Relaxed surfaces of CdAsO2Cl (P21/m)

Miller indices refer to the conventional cell with roughly a = 6.4 Å, b = 4.0 Å, c = 7.2 Å, beta = 104.5°. A slab's termination, or an adsorbate's site, needn't be the most stable one. Unless it was free, the lattice is the bulk crystal's, which may come from another functional.

A (10-1) slab (6 As, 6 Cd, 6 Cl and 12 O atoms), relaxed in r2SCAN+rVV10 with the first 10 atoms held:
30
Lattice="3.9249 0 0 0 8.1772 0 0 0 27.941" pbc="T T F"
O 2.944 3.163 12.363
Cl 2.944 0.054 12.7
Cd 0.981 2.06 12.743
As 2.944 4.911 12.755
O 0.981 4.69 13.334
O 2.944 5.01 14.607
Cl 0.981 1.469 15.241
As 0.981 4.789 15.186
Cd 2.944 7.64 15.198
O 0.981 6.537 15.578
Cl 2.944 3.429 7.445
O 2.944 6.423 7.39
As 2.944 8.174 7.55
Cd 0.981 5.394 7.68
O 0.981 8.062 8.121
O 2.944 0.271 9.387
Cd 2.944 2.808 9.99
As 0.981 8.168 9.976
Cl 0.981 4.781 10.141
O 0.981 1.72 10.397
O 2.944 7.981 17.544
Cl 2.944 4.92 17.8
As 2.944 1.533 17.965
Cd 0.981 6.892 17.952
O 0.981 1.252 18.554
O 2.944 1.638 19.82
Cd 2.944 4.306 20.261
As 0.981 1.526 20.391
Cl 0.981 6.271 20.496
O 0.981 3.277 20.551

A (100) slab (6 As, 6 Cd, 6 Cl and 12 O atoms), relaxed in r2SCAN+rVV10 with the first 12 atoms held:
30
Lattice="3.9249 0 0 0 7.0909 0 0 0 31.5701" pbc="T T F"
Cl 2.944 2.883 12.45
Cl 0.981 5.706 13.155
Cd 2.944 4.302 14.59
As 2.944 0.653 14.909
O 0.981 0.924 15.467
O 0.981 3.824 15.654
O 2.944 6.262 15.916
O 2.944 2.072 16.103
As 0.981 2.342 16.661
Cd 0.981 5.785 16.98
Cl 2.944 4.381 18.415
Cl 0.981 0.112 19.12
Cl 0.981 3.476 7.029
Cd 2.944 2.855 8.591
As 2.944 6.275 8.898
O 0.981 6.55 9.425
O 0.981 2.354 9.775
O 2.944 4.814 9.918
O 2.944 0.602 10.074
As 0.981 0.839 10.687
Cd 0.981 4.304 11.011
Cd 2.944 5.782 20.559
As 2.944 2.157 20.883
O 0.981 2.394 21.496
O 0.981 5.273 21.652
O 2.944 0.642 21.796
O 2.944 3.536 22.145
As 0.981 3.812 22.673
Cd 0.981 0.14 22.979
Cl 2.944 6.61 24.541

A (20-1) slab (8 As, 8 Cd, 8 Cl and 16 O atoms), relaxed in r2SCAN+rVV10 with the first 16 atoms held:
40
Lattice="3.9249 0 0 0 14.0167 0 0 0 25.7371" pbc="T T F"
Cl 0.981 3.744 10.771
O 0.981 12.45 10.827
Cd 0.981 9.787 11.248
Cd 2.944 1.863 11.471
Cl 2.944 7.906 11.949
O 2.944 13.217 11.892
O 0.981 0.978 12.232
As 0.981 13.225 12.512
As 2.944 4.842 13.225
O 2.944 3.072 13.506
O 0.981 4.849 13.845
Cl 0.981 10.16 13.788
Cd 0.981 2.187 14.266
Cd 2.944 8.279 14.489
O 2.944 5.617 14.91
Cl 2.944 0.306 14.966
As 2.944 6.017 7.182
Cl 0.981 10.723 7.238
O 2.944 4.316 7.614
O 0.981 6.108 7.749
Cd 0.981 3.428 8.26
Cd 2.944 9.517 8.426
Cl 2.944 1.547 8.841
O 2.944 6.914 8.801
O 0.981 8.585 9.295
As 0.981 6.831 9.471
As 2.944 12.445 10.205
O 2.944 10.689 10.48
O 0.981 7.378 15.257
As 0.981 5.622 15.532
As 2.944 11.235 16.266
O 2.944 9.482 16.442
Cl 0.981 2.503 16.896
O 0.981 11.153 16.936
Cd 0.981 8.55 17.311
Cd 2.944 0.622 17.477
O 2.944 11.959 17.989
O 0.981 13.75 18.123
Cl 2.944 7.344 18.499
As 0.981 12.049 18.555

A (110) slab (8 As, 8 Cd, 8 Cl and 16 O atoms), relaxed in r2SCAN+rVV10 with the first 16 atoms held:
40
Lattice="7.0909 0 0 1.4977 7.1406 0 0 0 26.2436" pbc="T T F"
O 4.764 0.648 10.591
As 7.744 6.948 11.144
Cd 4.302 6.681 11.32
Cd 4.287 2.617 11.645
As 0.845 2.35 11.821
O 2.327 1.509 12.374
O 6.517 1.352 12.477
Cl 2.883 4.894 12.496
Cl 5.706 6.562 13.748
O 7.665 2.963 13.766
O 4.764 2.806 13.87
As 6.246 1.965 14.423
Cd 2.804 1.698 14.598
Cd 4.287 4.774 14.924
As 7.936 4.507 15.1
O 2.327 3.666 15.653
Cl 5.185 2.438 6.877
O 2.124 5.684 7.202
O 6.282 5.803 7.412
As 7.707 4.912 7.903
Cd 4.357 4.586 8.006
As 0.834 0.053 8.383
Cd 4.301 0.624 8.38
O 3.883 6.57 8.973
Cl 2.838 2.827 9.302
O 8.126 6.148 9.258
O 0.549 0.773 10.469
Cl 5.7 4.424 10.475
O 6.542 3.542 15.775
Cl 2.889 7.031 15.769
Cl 4.253 1.487 16.942
O 7.553 5.307 16.985
O 4.706 4.885 17.271
Cd 2.789 3.69 17.863
As 6.257 4.262 17.86
Cd 4.232 6.869 18.237
As 7.973 6.543 18.341
O 2.307 5.652 18.832
O 6.465 5.772 19.041
Cl 1.906 1.877 19.367

A (001) slab (4 As, 4 Cd, 4 Cl and 8 O atoms), relaxed in r2SCAN+rVV10 with the first 6 atoms held:
20
Lattice="3.9249 0 0 0 6.1503 0 0 0 27.2783" pbc="T T F"
Cl 0.981 2.898 12.356
O 2.944 5.711 12.489
Cd 0.981 0.476 13.211
Cd 2.944 3.947 14.067
O 0.981 4.863 14.79
Cl 2.944 1.526 14.922
Cl 2.944 2.876 7.226
Cd 2.944 5.219 7.62
O 0.981 6.093 7.984
As 0.981 0.987 9.414
O 2.944 0.469 9.701
O 0.981 5.796 10.745
As 2.944 5.141 10.816
O 2.944 4.778 16.534
As 0.981 5.433 16.463
O 0.981 3.955 17.578
As 2.944 3.436 17.864
O 2.944 4.481 19.295
Cd 0.981 5.355 19.659
Cl 0.981 1.548 20.052

A (10-1) slab (8 As, 8 Cd, 8 Cl and 16 O atoms), relaxed in r2SCAN+rVV10 with the first 12 atoms held:
40
Lattice="3.9249 0 0 0 8.1772 0 0 0 33.1138" pbc="T T F"
O 0.981 4.69 13.334
O 2.944 5.01 14.607
Cl 0.981 1.469 15.241
As 0.981 4.789 15.186
Cd 2.944 7.64 15.198
O 0.981 6.537 15.578
O 2.944 8.014 17.535
As 2.944 1.584 17.928
Cl 2.944 4.904 17.872
Cd 0.981 6.911 17.915
O 0.981 1.363 18.507
O 2.944 1.683 19.78
Cl 2.944 3.433 7.434
O 2.944 6.426 7.392
As 2.944 0 7.543
Cd 0.981 5.396 7.674
O 0.981 8.072 8.113
O 2.944 0.278 9.38
Cd 2.944 2.811 9.979
As 0.981 8.175 9.969
Cl 0.981 4.783 10.136
O 0.981 1.726 10.391
O 2.944 3.167 12.354
Cl 2.944 0.061 12.688
Cd 0.981 2.073 12.738
As 2.944 4.911 12.755
As 0.981 1.462 20.359
Cd 2.944 4.3 20.376
Cl 0.981 6.312 20.425
O 0.981 3.206 20.76
O 2.944 4.647 22.723
Cl 2.944 1.59 22.977
Cd 0.981 3.562 23.134
As 2.944 6.375 23.145
O 0.981 6.095 23.734
O 2.944 6.478 25.001
Cd 2.944 0.977 25.44
As 0.981 6.373 25.57
Cl 0.981 2.941 25.68
O 0.981 8.124 25.721

A (111) slab (8 As, 8 Cd, 8 Cl and 16 O atoms), relaxed in r2SCAN+rVV10 with the first 20 atoms held:
40
Lattice="7.296 0 0 0.6558 8.0781 0 0 0 24.5696" pbc="T T F"
As 6.934 1.248 10.007
O 1.562 7.977 10.126
Cl 3.926 5.759 10.531
Cd 1.985 3.73 10.561
O 0.499 5.572 10.582
Cl 4.026 2.319 11.222
O 7.453 2.506 11.171
Cd 5.967 4.348 11.192
O 6.39 0.101 11.626
As 1.017 6.831 11.746
As 5.479 7.59 12.824
O 6.746 6.242 12.943
Cl 1.814 4.023 13.348
Cd 7.17 1.995 13.378
O 5.683 3.836 13.398
Cl 1.915 0.584 14.039
O 5.342 0.771 13.988
Cd 3.855 2.612 14.008
O 4.934 6.443 14.443
As 6.202 5.095 14.563
O 3.054 1.926 7.137
As 1.646 3.012 7.264
Cl 6.259 7.213 7.321
O 2.828 7.402 7.637
Cd 4.238 5.663 7.965
O 2.25 4.384 8.244
Cl 5.983 3.902 8.401
As 2.788 0.712 8.509
Cd 0.996 6.346 8.492
O 1.258 1.929 8.731
O 4.583 4.413 15.839
As 3.052 5.63 16.061
Cd 5.5 8.075 16.078
Cl 7.153 2.44 16.168
O 3.59 1.959 16.326
Cd 1.602 0.68 16.605
O 3.668 7.019 16.933
Cl 7.533 7.208 17.249
As 4.195 3.331 17.306
O 2.786 4.417 17.432

A (21-1) slab (10 As, 10 Cd, 10 Cl and 20 O atoms), relaxed in r2SCAN+rVV10 with the first 18 atoms held:
50
Lattice="8.1046 0 0 -2.9928 8.5624 0 0 0 26.6039" pbc="T T F"
As 7.841 0.299 11.225
Cd -1.028 3.654 11.596
O 0.923 1.825 11.93
Cl 2.114 7.116 11.975
Cl -1.306 6.373 12.237
O 2.878 3.102 12.282
Cd 4.829 1.273 12.615
As 4.065 4.628 12.987
O 5.362 3.412 13.209
O 0.34 3.979 13.395
As 1.637 2.763 13.617
Cd 0.873 6.118 13.989
O 2.824 4.289 14.322
Cl 7.008 1.017 14.367
Cl 3.588 0.274 14.629
O 4.779 5.565 14.674
Cd 6.73 3.736 15.008
As -2.139 7.091 15.379
Cl 5.803 2.5 7.106
O 3.955 6.515 7.516
As 5.093 7.921 7.956
Cd 5.943 4.795 8.065
O -1.685 6.867 8.325
O 1.575 7.695 8.661
As 2.815 6.514 8.977
Cd 5.176 1.211 9.239
Cl 0.095 4.591 9.474
O 4.038 7.838 9.524
O 0.955 0.594 9.89
Cd -0.248 7.396 10.023
Cl 4.736 3.896 10.061
As 2.108 2.099 10.552
O 3.438 0.923 10.76
O 6.553 1.52 10.977
O -0.851 5.871 15.627
O 2.264 6.468 15.843
As 3.595 5.291 16.052
Cl 0.966 3.495 16.542
Cd 2.958 8.556 16.581
O 4.747 6.797 16.714
Cl 5.607 2.799 17.13
O -1.329 8.115 17.08
Cd 0.526 6.179 17.365
As 2.888 0.877 17.626
O 1.134 8.257 17.943
O 7.387 0.524 18.279
Cd -0.24 2.595 18.539
As -2.383 8.032 18.648
O 1.747 0.876 19.088
Cl -0.101 4.891 19.498

A (113) slab (12 As, 12 Cd, 12 Cl and 24 O atoms), relaxed in r2SCAN+rVV10 with the first 22 atoms held:
60
Lattice="7.296 0 0 -2.4174 12.85 0 0 0 24.6705" pbc="T T F"
O 3.973 12.612 10.397
O 3.673 10.294 10.732
Cl 4.026 1.933 11.006
O 0.157 2.123 11.043
Cd 1.985 3.491 11.031
As 2.406 11.558 11.215
As 3.129 8.553 11.684
Cd 5.967 3.77 11.869
O 0.499 5.137 11.857
Cl 3.926 5.327 11.893
O 1.861 9.817 12.168
O 1.562 7.499 12.502
Cd -0.126 0.696 12.802
Cl -0.503 11.988 12.777
O 2.924 12.178 12.813
As 0.294 8.763 12.986
As 1.017 5.758 13.455
Cd 3.855 0.975 13.639
O 5.683 2.342 13.628
Cl 1.814 2.532 13.664
O -0.25 7.022 13.939
O -0.55 4.704 14.273
As 1.773 1.426 7.419
O 0.902 3.019 7.389
Cl 0.806 7.103 7.393
As 2.415 4.045 7.598
O 4.304 7.722 7.619
Cd -1.177 8.779 7.719
Cl 0.751 10.529 7.853
O 3.146 2.417 8.04
Cd 2.777 9.093 8.109
O 4.621 10.635 8.308
O 1.034 0.782 8.936
O 2.277 4.748 9.215
Cl 6.076 4.655 9.25
Cd 4.146 6.35 9.255
As 6.753 1.408 9.569
As 5.137 11.089 9.849
Cd 0.797 6.462 9.975
O 2.559 7.915 10.119
Cl -1.187 8.08 10.339
Cl 4.61 9.236 14.331
O 0.864 9.401 14.552
Cd 2.626 10.854 14.695
As 5.582 6.226 14.822
As 6.384 3.058 15.101
Cd -0.723 10.965 15.415
Cl 4.643 12.66 15.42
O 1.146 12.567 15.455
O 4.807 3.683 15.734
O -1.198 6.681 16.362
O 2.695 2.048 16.631
Cd 0.646 8.222 16.561
Cl 2.672 6.786 16.818
Cd 4.6 8.536 16.951
As 3.426 0.42 17.073
O -0.881 9.593 17.051
O 4.938 1.447 17.282
As 4.067 3.039 17.251
Cl 2.617 10.212 17.277

A (11-2) slab (10 As, 10 Cd, 10 Cl and 20 O atoms), relaxed in r2SCAN+rVV10 with the first 16 atoms held:
50
Lattice="7.296 0 0 1.6176 8.925 0 0 0 26.8356" pbc="T T F"
Cl 6.343 3.144 11.678
O 2.916 3.132 11.872
O 1.868 5.584 11.997
O 7.352 7.069 12.289
O 4.686 0.595 12.414
Cl 1.259 0.583 12.608
Cd 1.088 3.316 13.227
As 5.785 8.013 13.232
Cd 4.403 2.52 13.609
As 1.323 6.748 13.604
Cl 4.232 5.253 14.228
O 8.101 5.241 14.421
O 7.052 7.692 14.547
O 3.623 0.252 14.839
O 2.574 2.704 14.964
Cl 6.444 2.692 15.157
Cl 8.398 7.408 6.515
O 4.656 2.613 7.204
O 3.86 5.23 7.414
As 3.194 3.69 7.61
Cd 6.96 8.127 8.285
Cd 2.831 6.857 8.406
As 5.57 2.693 8.727
Cl 1.233 0.934 9.022
O 5.211 1.063 9.397
O 3.97 3.323 9.428
O 2.072 4.878 9.74
Cl 5.039 7.38 9.721
O 8.466 7.344 9.862
Cd 3.188 1.239 10.624
As 7.937 5.815 10.641
As 3.369 4.625 10.991
Cd 6.562 0.329 11.115
Cd 6.224 5.507 15.721
As 2.122 1.211 15.845
As 4.85 0.021 16.194
Cd 2.303 4.597 16.211
O 5.938 7.417 16.974
O 3.418 0.957 17.096
Cl 2.069 7.381 17.115
O 1.521 2.513 17.408
O 7.575 4.773 17.438
Cl 4.258 4.902 17.814
As 7.217 3.143 18.109
Cd 4.277 7.904 18.43
Cd 7.444 6.634 18.551
As 2.297 2.146 19.226
O 1.631 0.606 19.421
O 0.834 3.223 19.632
Cl 6.007 7.353 20.321

A (11-3) slab (12 As, 12 Cd, 12 Cl and 24 O atoms), relaxed in r2SCAN+rVV10 with the first 26 atoms held:
60
Lattice="7.296 0 0 -0.4938 11.3244 0 0 0 27.3454" pbc="T T F"
Cd 3.199 2.568 11.388
Cl 2.877 11.09 11.4
O 0.056 8.642 11.638
O 1.868 7.129 11.688
Cd 6.514 1.879 11.939
Cl 6.343 4.681 11.927
O 2.916 4.713 12.118
As 5.785 9.774 12.344
As 1.323 8.626 12.992
O 4.686 2.363 13.218
Cl 1.259 2.395 13.409
Cd 1.088 5.197 13.397
O 5.24 11.271 13.648
O -0.244 9.758 13.698
Cd 4.403 4.507 13.948
Cl 4.232 7.309 13.936
O 0.805 7.341 14.127
As 4.167 1.078 14.354
As 6.508 11.254 15.001
O 2.574 4.992 15.227
Cl 6.444 5.023 15.418
Cd 6.273 7.825 15.406
O 5.435 1.062 15.707
O 3.623 2.575 15.657
Cl 2.12 9.938 15.946
Cd 2.291 7.136 15.958
O 4.669 3.473 7.589
O 3.987 6.16 7.554
Cl 2.657 10.705 7.796
As 3.243 4.659 7.902
Cd 3.278 8.052 8.21
Cl 5.617 9.182 8.667
As 5.564 3.607 9.106
O 1.488 8.443 9.344
Cd 5.044 0.006 9.445
O 4.003 4.407 9.712
O 2.081 5.881 9.694
Cl 1.239 1.902 9.803
Cd 0.785 10.452 9.942
O 5.148 2.107 10.039
As 0.728 7.114 10.218
As 3.365 5.996 10.959
O 6.29 11.068 11.201
O 6.003 9.961 16.144
As 2.126 3.708 16.387
As 4.762 2.59 17.127
O 0.343 7.597 17.306
Cd 4.212 10.577 17.404
Cl 4.252 7.802 17.542
O 1.487 5.297 17.633
O 3.41 3.823 17.651
Cd 0.447 9.698 17.9
O 4.003 1.261 18.002
As -0.074 6.097 18.239
Cl 7.169 0.522 18.678
Cd 2.212 1.652 19.136
As 2.248 5.045 19.444
Cl 2.34 10.324 19.549
O 1.504 3.545 19.792
O 0.821 6.231 19.757
